Relaxed crystal structures

CaZnSb2 (I4/mmm), relaxed in r2SCAN+rVV10:
{"group": "I4/mmm", "cell": {"a": 4.296, "c": 21.97}, "sites": [["Ca", "4e", 0, 0, 0.1137], ["Zn", "4d", 0, 0.5, 0.25], ["Sb", "4c", 0, 0.5, 0], ["Sb", "4e", 0, 0, 0.328]]}

LiTlSb2 (P4/mmm), relaxed in r2SCAN+rVV10:
{"group": "P4/mmm", "cell": {"a": 3.189, "c": 9.92}, "sites": [["Li", "1a", 0, 0, 0], ["Tl", "1b", 0, 0, 0.5], ["Sb", "2h", 0.5, 0.5, 0.2102]]}

LiTlSb2 (Pmmm), relaxed in r2SCAN+rVV10:
{"group": "Pmmm", "cell": {"a": 3.24, "b": 7.314, "c": 4.452}, "sites": [["Li", "1a", 0, 0, 0], ["Tl", "1e", 0, 0.5, 0], ["Sb", "2p", 0.5, 0.1959, 0.5]]}

LiBiSb2 (P4/mmm), relaxed in r2SCAN+rVV10:
{"group": "P4/mmm", "cell": {"a": 3.204, "c": 10.273}, "sites": [["Li", "1a", 0, 0, 0], ["Bi", "1d", 0.5, 0.5, 0.5], ["Sb", "2h", 0.5, 0.5, 0.1948]]}

LiSnSb2 (P4/mmm), relaxed in r2SCAN+rVV10:
{"group": "P4/mmm", "cell": {"a": 3.117, "c": 10.256}, "sites": [["Li", "1a", 0, 0, 0], ["Sn", "1d", 0.5, 0.5, 0.5], ["Sb", "2h", 0.5, 0.5, 0.2018]]}

LiPbSb2 (P4/mmm), relaxed in r2SCAN+rVV10:
{"group": "P4/mmm", "cell": {"a": 3.155, "c": 10.448}, "sites": [["Li", "1a", 0, 0, 0], ["Pb", "1d", 0.5, 0.5, 0.5], ["Sb", "2h", 0.5, 0.5, 0.1966]]}

LiBiSb2 (P4/nmm), relaxed in r2SCAN+rVV10:
{"group": "P4/nmm", "origin": 2, "cell": {"a": 4.521, "c": 10.32}, "sites": [["Li", "2a", 0.75, 0.25, 0], ["Sb", "2c", 0.25, 0.25, 0.1903], ["Sb", "2c", 0.25, 0.25, 0.4955], ["Bi", "2c", 0.25, 0.25, 0.7909]]}

LiPbSb2 (P4/nmm), relaxed in r2SCAN+rVV10:
{"group": "P4/nmm", "origin": 2, "cell": {"a": 4.529, "c": 10.171}, "sites": [["Li", "2a", 0.75, 0.25, 0], ["Sb", "2c", 0.25, 0.25, 0.1734], ["Sb", "2c", 0.25, 0.25, 0.4815], ["Pb", "2c", 0.25, 0.25, 0.7876]]}

LiSb2Te (P4/mmm), relaxed in r2SCAN+rVV10:
{"group": "P4/mmm", "cell": {"a": 3.201, "c": 10.06}, "sites": [["Li", "1a", 0, 0, 0], ["Te", "1d", 0.5, 0.5, 0.5], ["Sb", "2h", 0.5, 0.5, 0.1928]]}

LiBiSb2 (P4/mmm), relaxed in PBEsol:
{"group": "P4/mmm", "cell": {"a": 3.194, "c": 10.191}, "sites": [["Li", "1a", 0, 0, 0], ["Bi", "1d", 0.5, 0.5, 0.5], ["Sb", "2h", 0.5, 0.5, 0.1938]]}

LiBiSb2 (Cmmm), relaxed in r2SCAN+rVV10:
{"group": "Cmmm", "cell": {"a": 4.468, "b": 4.588, "c": 10.295}, "sites": [["Li", "2a", 0, 0, 0], ["Bi", "2c", 0.5, 0, 0.5], ["Sb", "4l", 0, 0.5, 0.1956]]}

MgBiSb2 (P4/mmm), relaxed in r2SCAN+rVV10:
{"group": "P4/mmm", "cell": {"a": 3.307, "c": 10.331}, "sites": [["Mg", "1a", 0, 0, 0], ["Bi", "1d", 0.5, 0.5, 0.5], ["Sb", "2h", 0.5, 0.5, 0.1937]]}

NiPdSb2 (P-3m1), relaxed in PBEsol:
{"group": "P-3m1", "cell": {"a": 3.988, "c": 5.361}, "sites": [["Ni", "1a", 0, 0, 0], ["Pd", "1b", 0, 0, 0.5], ["Sb", "2d", "1/3", "2/3", 0.225]]}

LiSb2As (P4/mmm), relaxed in r2SCAN+rVV10:
{"group": "P4/mmm", "cell": {"a": 3.052, "c": 9.895}, "sites": [["Li", "1a", 0, 0, 0], ["As", "1d", 0.5, 0.5, 0.5], ["Sb", "2h", 0.5, 0.5, 0.2122]]}
